Tetragonal RbAgHgSe2 from first principles

RbAgHgSe2 was modelled from RbAgHgTe2 (I-4m2; itself a constructed crystal) by replacing Te by Se.

How was it computed?
VASP relaxed the cell in HSE06, with PBE PAW potentials (Se, Rb_sv, Ag, Hg), a 450 eV cutoff, Gaussian smearing of 0.02 eV, 25% exact exchange screened at 0.2 1/Å, and energies, forces and stresses corrected to twice the k-points along each axis by r2SCAN's change. A copy was also relaxed with r2SCAN (VASP) and the machine-learned potential PET-OMAD-S.

Computing times, on virtual CPUs of a shared Intel Xeon server
Method | k-points | One run
HSE06 (VASP) | 4×4×4 | not given
r2SCAN (VASP) | 5×5×5 | not given
mBEEF (VASP) | 5×5×5 | not given
SCAN (GPAW) | 5×5×5 | 7.5 min on 2 CPUs
SCAN0 (VASP) | 3×3×3 | not given
PET-OMAD-S | n/a | under 1 s on 1 CPU
One run is the wall time to compute the 5-atom cell from scratch, at fixed geometry with those k-points, plus any analysis of its bands, orbitals and charges, which differs between methods. Semilocal runs correct the energies, forces and stresses of HSE06 (VASP) for a coarse k-mesh, and a single run's time leaves them out.

Spin-orbit coupling is left out of the properties listed below, though the crystal holds Hg. The HSE06 k-mesh is coarse, which can put its gap about 0.05 eV off.

Where are the atoms?
The crystal is tetragonal (I-4m2). Its primitive cell in fractional coordinates:
a, b, c = 4.412, 4.412, 7.917 Å; α, β, γ = 106.18°, 106.18°, 90°
Rb 0 0 0
Ag 0.25 0.75 0.5
Se 0.6354 0.6354 0.2708
Se 0.3646 0.3646 0.7292
Hg 0.75 0.25 0.5

What does the calculation predict?
Property | HSE06 | r2SCAN | PET-OMAD-S
Band gap (eV) | 0.94 | 0.41 | n/a
Formation energy (eV/atom) | −0.602 | −0.601 | −0.492
Volume per atom (Å³) | 28.32 | 27.83 | 26.38
Bulk modulus (GPa) | n/a | n/a | 27

In HSE06 the valence edge is mainly Se p and Ag d; the conduction edge is mainly Hg s, Se p and Se s. SCAN0 typically makes a semiconductor's gap 0.7 eV too wide. The hybrid SCAN0 in the program VASP disagrees on the band gap, giving 1.63 eV. Local-orbital LDA in the program PySCF disagrees on the band gap, giving 0.00 eV.

What is known of its stability?
At 0 K, PBEsol in the program VASP finds no imaginary vibration at the zone centre.